Relaxed structures: Fd-3m ZnGa2O4(110) on Fd-3m ZnRh2O4(110)

1 cell of ZnGa2O4(110) on 1 of ZnRh2O4(110), with [1-10] along [1-10]; the film is strained by +2.2% and +2.2% in the plane and −1.5% along its normal. The learned potential PET-MAD placed the film on the substrate, for up to three pairs of terminations. DFT then relaxed up to 6 Å on each side of the interface, with the rest of the substrate held and the rest of the film rigid, and the same atoms of each slab alone.

The interface (28 Ga, 120 O, 32 Rh and 30 Zn atoms), relaxed in r2SCAN+rVV10:
210
Lattice="6.0143 0 0 0 8.5055 0 0 0 57.6" pbc="T T F"
O 6.001 5.27 6.555
Rh 0 3.436 6.718
O 0.004 1.305 6.851
Zn 0.004 6.482 8.019
Rh 1.523 1.046 8.114
Rh 4.495 1.043 8.114
O 1.389 3.115 8.109
O 4.625 3.114 8.11
O 1.591 7.599 8.207
O 4.428 7.6 8.207
Zn 3.007 4.084 8.433
O 3.01 0.962 9.522
O 6.012 1.179 9.534
Rh 0.001 3.191 9.64
Rh 3.009 7.446 9.585
O 6.014 5.229 9.755
O 3.007 5.417 9.755
Zn 3.01 2.094 11.145
O 1.388 3.271 11.121
O 4.628 3.273 11.121
Rh 1.497 5.324 11.135
Rh 4.517 5.325 11.135
O 1.62 7.358 11.134
O 4.393 7.358 11.137
Zn 0 8.476 11.123
O 0 5.234 12.517
O 3.007 5.398 12.517
Rh 0 3.19 12.633
Rh 3.007 7.442 12.633
O 3.007 0.981 12.749
O 0 1.145 12.749
Rh 1.504 1.063 14.136
Rh 4.511 1.063 14.136
O 1.388 3.107 14.136
O 4.627 3.107 14.136
Zn 3.007 4.253 14.136
Zn 0 6.379 14.136
O 1.62 7.524 14.136
O 4.395 7.524 14.136
O 3.007 0.981 15.524
O 0 1.145 15.524
Rh 0 3.19 15.64
Rh 3.007 7.442 15.64
O 0 5.234 15.756
O 3.007 5.398 15.756
Zn 0 0 17.143
Zn 3.007 2.126 17.143
O 1.388 3.272 17.143
O 4.627 3.272 17.143
Rh 1.504 5.316 17.143
Rh 4.511 5.316 17.143
O 1.62 7.36 17.143
O 4.395 7.36 17.143
O 0 5.234 18.531
O 3.007 5.398 18.531
Rh 0 3.19 18.647
Rh 3.007 7.442 18.647
O 3.007 0.981 18.763
O 0 1.145 18.763
Rh 1.504 1.063 20.151
Rh 4.511 1.063 20.151
O 1.388 3.107 20.151
O 4.627 3.107 20.151
Zn 3.007 4.253 20.151
Zn 0 6.379 20.151
O 1.62 7.524 20.151
O 4.395 7.524 20.151
O 3.007 0.981 21.538
O 0 1.145 21.538
Rh 0 3.19 21.654
Rh 3.007 7.442 21.654
O 0 5.234 21.77
O 3.007 5.398 21.77
Zn 0 0 23.158
Zn 3.007 2.126 23.158
O 1.388 3.272 23.158
O 4.627 3.272 23.158
Rh 1.504 5.316 23.158
Rh 4.511 5.316 23.158
O 1.62 7.36 23.158
O 4.395 7.36 23.158
O 0 5.234 24.545
O 3.007 5.398 24.545
Rh 0 3.19 24.661
Rh 3.007 7.442 24.661
O 3.007 0.981 24.777
O 0 1.145 24.777
Rh 1.503 1.063 26.16
Rh 4.511 1.063 26.16
O 1.384 3.107 26.165
O 4.629 3.107 26.164
Zn 3.007 4.251 26.162
Zn 0 6.376 26.164
O 1.617 7.525 26.16
O 4.397 7.525 26.161
O 3.007 0.983 27.543
O 0 1.142 27.544
Rh 6.014 3.181 27.671
Rh 3.006 7.443 27.657
O 6.013 5.218 27.781
O 3.006 5.405 27.776
Zn 3.006 2.142 29.143
Zn 6.013 0.007 29.166
O 1.366 3.263 29.195
O 4.646 3.263 29.194
Rh 1.5 5.31 29.163
Rh 4.512 5.31 29.163
O 1.615 7.355 29.153
O 4.397 7.355 29.154
O 6.013 5.182 30.545
O 3.006 5.433 30.53
Ga 6.013 3.176 30.632
Rh 3.006 7.483 30.644
O 3.005 1.027 30.783
O 6.013 1.178 30.762
Ga 1.498 1.099 32.105
Ga 4.512 1.099 32.105
O 1.362 3.097 32.091
O 4.648 3.097 32.091
Zn 3.005 4.23 32.104
Zn 6.012 6.432 32.077
O 1.609 7.611 32.138
O 4.402 7.611 32.139
O 3.005 0.989 33.422
O 6.012 1.213 33.422
Ga 6.012 3.229 33.534
Ga 3.005 7.476 33.544
O 6.012 5.24 33.659
O 3.005 5.456 33.657
Zn 3.005 2.196 34.985
O 1.363 3.343 34.982
O 4.646 3.343 34.982
Ga 1.501 5.349 34.982
Ga 4.508 5.349 34.981
O 1.638 7.355 34.989
O 4.372 7.355 34.989
Zn 6.012 8.503 34.982
O 6.011 5.238 36.302
O 3.005 5.458 36.301
Ga 6.012 3.222 36.424
Ga 3.005 7.475 36.426
O 3.004 0.986 36.549
O 6.012 1.205 36.549
Ga 1.5 1.095 37.874
Ga 4.509 1.096 37.875
O 1.365 3.103 37.874
O 4.644 3.103 37.875
Zn 3.005 4.255 37.873
Zn 6.012 6.441 37.875
O 1.638 7.592 37.874
O 4.373 7.593 37.875
O 3.004 0.985 39.2
O 6.012 1.205 39.2
Ga 6.012 3.222 39.325
Ga 3.005 7.475 39.323
O 6.011 5.238 39.447
O 3.005 5.457 39.447
Zn 6.012 0.002 40.772
Zn 3.005 2.188 40.774
O 1.366 3.34 40.773
O 4.645 3.34 40.773
Ga 1.502 5.349 40.773
Ga 4.508 5.348 40.773
O 1.637 7.356 40.773
O 4.372 7.356 40.773
O 6.011 5.238 42.099
O 3.005 5.458 42.098
Ga 6.012 3.222 42.221
Ga 3.005 7.475 42.223
O 3.004 0.986 42.346
O 6.012 1.205 42.346
Ga 1.5 1.095 43.671
Ga 4.509 1.096 43.672
O 1.365 3.103 43.671
O 4.644 3.103 43.672
Zn 3.005 4.255 43.67
Zn 6.012 6.441 43.672
O 1.638 7.592 43.671
O 4.373 7.593 43.672
O 3.004 0.985 44.997
O 6.012 1.205 44.997
Ga 6.012 3.222 45.121
Ga 3.005 7.475 45.12
O 6.011 5.238 45.245
O 3.005 5.457 45.245
O 1.395 3.348 46.537
O 4.614 3.347 46.537
Zn 6.011 8.407 46.497
Zn 3.005 2.145 46.571
Ga 1.488 5.395 46.559
Ga 4.521 5.394 46.559
O 1.663 7.355 46.576
O 4.345 7.354 46.575
Ga 6.011 3.235 47.91
O 6.012 5.207 47.887
O 3.005 5.464 47.906
O 6.013 1.24 47.973
Ga 3.005 7.412 48.229
O 3.006 1.018 48.276
Zn 3.005 4.015 49.094
Ga 1.355 0.982 49.327
Ga 4.657 0.982 49.328
O 1.424 3.021 49.358
O 4.588 3.021 49.359
O 1.529 7.643 49.423
O 4.484 7.642 49.423
Zn 6.014 6.377 49.715
O -0.001 1.395 50.712
Ga 0.001 3.297 50.663
O 6.011 4.997 51.059

The strained slab of Fd-3m ZnGa2O4(110) alone (28 Ga, 56 O and 14 Zn atoms), relaxed in r2SCAN+rVV10:
98
Lattice="6.0143 0 0 0 8.5055 0 0 0 33.6" pbc="T T F"
O 6.011 4.988 6.514
O 6.01 1.383 6.853
Ga 6.01 3.287 6.907
Zn 6.01 6.359 7.866
Ga 1.35 0.97 8.24
Ga 4.655 0.97 8.24
O 1.412 3.015 8.215
O 4.592 3.016 8.215
O 1.522 7.631 8.159
O 4.483 7.631 8.159
Zn 3.002 3.993 8.49
O 3.003 1.013 9.292
Ga 3.003 7.405 9.346
O 6.01 1.231 9.596
Ga 6.009 3.228 9.66
O 6.009 5.203 9.685
O 3.002 5.454 9.668
Zn 3.002 2.138 10.999
O 1.391 3.341 11.035
O 4.614 3.341 11.035
Ga 1.486 5.387 11.013
Ga 4.518 5.387 11.013
O 1.661 7.348 10.999
O 4.343 7.348 10.999
Zn 6.009 8.404 11.069
O 6.009 5.234 12.327
O 3.002 5.453 12.327
Ga 6.009 3.217 12.45
Ga 3.002 7.47 12.452
O 3.002 0.981 12.575
O 6.009 1.2 12.575
Ga 1.498 1.091 13.9
Ga 4.506 1.091 13.9
O 1.362 3.099 13.9
O 4.641 3.099 13.9
Zn 3.002 4.25 13.899
Zn 6.009 6.436 13.901
O 1.635 7.588 13.9
O 4.37 7.588 13.9
O 3.002 0.981 15.226
O 6.009 1.201 15.225
Ga 3.002 7.47 15.348
Ga 6.01 3.218 15.35
O 6.009 5.234 15.473
O 3.002 5.453 15.473
Zn 3.002 2.183 16.799
O 1.363 3.336 16.799
O 4.642 3.335 16.798
Ga 1.499 5.344 16.799
Ga 4.505 5.344 16.799
O 1.634 7.352 16.799
O 4.369 7.352 16.799
Zn 6.009 8.503 16.798
O 6.009 5.234 18.125
O 3.002 5.453 18.124
Ga 6.009 3.217 18.247
Ga 3.002 7.47 18.249
O 3.002 0.981 18.372
O 6.009 1.2 18.372
Ga 1.498 1.091 19.697
Ga 4.506 1.091 19.697
O 1.362 3.099 19.697
O 4.641 3.099 19.698
Zn 3.002 4.25 19.696
Zn 6.009 6.436 19.698
O 1.635 7.588 19.697
O 4.37 7.588 19.697
O 3.002 0.981 21.023
O 6.009 1.201 21.022
Ga 6.01 3.218 21.147
Ga 3.002 7.47 21.145
O 6.009 5.234 21.27
O 3.002 5.453 21.27
Zn 6.009 8.403 22.523
Zn 3.002 2.141 22.596
O 1.392 3.343 22.562
O 4.612 3.343 22.562
Ga 1.485 5.39 22.585
Ga 4.519 5.39 22.585
O 4.343 7.35 22.601
O 1.661 7.35 22.602
Ga 6.009 3.231 23.935
O 6.009 5.203 23.913
O 3.002 5.459 23.932
O 6.01 1.236 23.999
O 3.003 1.014 24.301
Ga 3.003 7.408 24.255
Zn 3.003 4.011 25.12
Ga 1.352 0.978 25.352
Ga 4.654 0.978 25.354
O 1.421 3.016 25.383
O 4.585 3.017 25.385
O 1.526 7.638 25.449
O 4.481 7.638 25.448
Zn 6.011 6.373 25.74
O 6.011 1.391 26.738
Ga 6.012 3.293 26.689
O 6.008 4.993 27.085

The interface (28 Ga, 120 O, 32 Rh and 30 Zn atoms), relaxed in r2SCAN+rVV10:
210
Lattice="6.0143 0 0 0 8.5055 0 0 0 57.6" pbc="T T F"
O 1.12 3.341 6.514
O 1.909 7.204 6.607
Rh 1.469 5.368 6.692
Zn 2.135 1.981 7.082
O 2.953 5.316 7.976
O 5.998 5.281 7.952
Rh 5.927 3.287 8.129
Rh 3.035 7.325 8.116
O 3.023 0.884 8.223
O 0.001 1.239 8.265
Rh 1.486 1.058 9.638
Rh 4.524 1.067 9.625
O 1.301 3.102 9.578
Zn 2.966 4.286 9.614
Zn 0.025 6.369 9.571
O 1.689 7.536 9.607
O 4.57 3.123 9.662
O 4.446 7.528 9.654
O 3.019 0.962 11.03
O 5.997 1.158 11.005
Rh 5.993 3.196 11.132
Rh 3.029 7.439 11.129
O 0.002 5.237 11.238
O 3.004 5.393 11.246
Zn 0 0 12.629
Zn 3.007 2.126 12.629
O 1.388 3.272 12.629
O 4.627 3.272 12.629
Rh 1.504 5.316 12.629
Rh 4.511 5.316 12.629
O 1.62 7.36 12.629
O 4.395 7.36 12.629
O 0 5.234 14.016
O 3.007 5.398 14.016
Rh 0 3.19 14.132
Rh 3.007 7.442 14.132
O 3.007 0.981 14.248
O 0 1.145 14.248
Rh 1.504 1.063 15.636
Rh 4.511 1.063 15.636
O 1.388 3.107 15.636
O 4.627 3.107 15.636
Zn 3.007 4.253 15.636
Zn 0 6.379 15.636
O 1.62 7.524 15.636
O 4.395 7.524 15.636
O 3.007 0.981 17.023
O 0 1.145 17.023
Rh 0 3.19 17.139
Rh 3.007 7.442 17.139
O 0 5.234 17.255
O 3.007 5.398 17.255
Zn 0 0 18.643
Zn 3.007 2.126 18.643
O 1.388 3.272 18.643
O 4.627 3.272 18.643
Rh 1.504 5.316 18.643
Rh 4.511 5.316 18.643
O 1.62 7.36 18.643
O 4.395 7.36 18.643
O 0 5.234 20.03
O 3.007 5.398 20.03
Rh 0 3.19 20.146
Rh 3.007 7.442 20.146
O 3.007 0.981 20.262
O 0 1.145 20.262
Rh 1.504 1.063 21.65
Rh 4.511 1.063 21.65
O 1.388 3.107 21.65
O 4.627 3.107 21.65
Zn 3.007 4.253 21.65
Zn 0 6.379 21.65
O 1.62 7.524 21.65
O 4.395 7.524 21.65
O 3.007 0.981 23.038
O 0 1.145 23.038
Rh 0 3.19 23.154
Rh 3.007 7.442 23.154
O 0 5.234 23.27
O 3.007 5.398 23.27
Zn 0 0 24.657
Zn 3.007 2.126 24.657
O 1.388 3.272 24.657
O 4.627 3.272 24.657
Rh 1.504 5.316 24.657
Rh 4.511 5.316 24.657
O 1.62 7.36 24.657
O 4.395 7.36 24.657
O 0.005 5.209 25.99
O 3.003 5.408 26.046
Rh 0.003 3.196 26.169
Rh 3.011 7.454 26.168
O 3.055 0.997 26.297
O 5.98 1.161 26.293
Zn 5.963 6.273 27.536
Rh 1.517 1.104 27.636
Rh 4.52 1.115 27.708
O 1.405 3.153 27.662
O 4.684 3.153 27.717
O 1.567 7.542 27.681
O 4.415 7.557 27.674
Zn 3.045 4.326 27.788
O 2.905 1.007 29.095
O 0.126 1.172 29.113
Rh 0.074 3.301 29.203
O 6.007 5.364 29.239
Rh 3.014 7.454 29.179
O 3.13 5.47 29.299
Zn 0.052 7.612 29.635
O 4.448 7.444 30.589
Ga 1.706 1.164 30.694
O 1.513 3.087 30.75
Rh 4.578 5.391 30.661
O 1.648 7.716 30.655
O 4.714 3.377 30.787
O 0.261 1.212 32.128
O 3.008 1.305 32.122
Ga 3.116 3.274 32.093
Zn 1.619 6.376 32.127
Zn 4.608 0.137 32.167
Ga 0.112 3.248 32.18
O 3.212 5.216 32.187
O 6.009 5.259 32.191
O 1.62 3.136 33.444
O 4.611 3.347 33.447
Ga 1.609 1.119 33.573
Ga 4.627 5.38 33.572
O 4.619 7.4 33.698
O 1.624 7.616 33.697
O 0.247 1.01 35.02
O 2.977 1.009 35.013
Zn 4.615 2.155 35.021
Zn 1.62 4.353 35.014
O 3.26 5.497 35.024
O 5.991 5.498 35.029
Ga 0.114 7.504 35.015
Ga 3.118 7.503 35.019
O 4.623 7.397 36.337
O 1.615 7.617 36.337
Ga 1.616 1.128 36.46
Ga 4.623 5.38 36.462
O 1.616 3.145 36.585
O 4.622 3.364 36.584
Zn 4.623 0.095 37.909
O 0.248 1.246 37.91
O 2.983 1.246 37.91
Ga 0.113 3.254 37.91
Ga 3.118 3.254 37.91
O 3.256 5.263 37.91
O 5.991 5.262 37.91
Zn 1.616 6.414 37.911
O 1.616 3.144 39.235
O 4.622 3.364 39.236
Ga 1.616 1.127 39.36
Ga 4.623 5.38 39.358
O 4.623 7.398 39.483
O 1.615 7.617 39.483
O 0.249 1.01 40.808
O 2.984 1.009 40.809
Zn 4.623 2.162 40.809
Zn 1.616 4.348 40.808
O 3.255 5.499 40.809
O 5.99 5.499 40.808
Ga 0.111 7.507 40.808
Ga 3.12 7.506 40.809
O 4.623 7.397 42.134
O 1.615 7.617 42.134
Ga 1.616 1.128 42.257
Ga 4.623 5.38 42.259
O 1.616 3.145 42.382
O 4.622 3.364 42.382
Zn 4.623 0.095 43.706
O 0.248 1.246 43.707
O 2.983 1.246 43.707
Ga 0.113 3.254 43.707
Ga 3.118 3.254 43.707
O 3.256 5.263 43.707
O 5.991 5.262 43.707
Zn 1.616 6.414 43.708
O 1.616 3.144 45.032
O 4.622 3.364 45.033
Ga 1.616 1.127 45.157
Ga 4.623 5.38 45.155
O 4.623 7.398 45.28
O 1.615 7.617 45.28
Zn 1.615 4.448 46.533
O 0.218 1.002 46.572
O 3.013 1.002 46.572
Zn 4.623 2.204 46.606
O 3.281 5.5 46.611
O 5.963 5.501 46.611
Ga 0.125 7.461 46.595
Ga 3.106 7.46 46.595
Ga 1.615 1.114 47.945
O 4.623 7.391 47.942
O 1.616 7.648 47.923
O 1.617 3.11 48.009
O 4.624 3.332 48.311
Ga 4.623 5.443 48.265
Zn 4.623 0.335 49.13
O 0.191 1.329 49.395
O 3.042 1.329 49.393
Ga 0.261 3.367 49.364
Ga 2.973 3.367 49.362
O 0.087 5.213 49.458
O 3.147 5.212 49.459
Zn 1.617 6.478 49.75
Ga 1.619 1.052 50.699
O 1.617 2.954 50.748
O 1.615 7.858 51.095
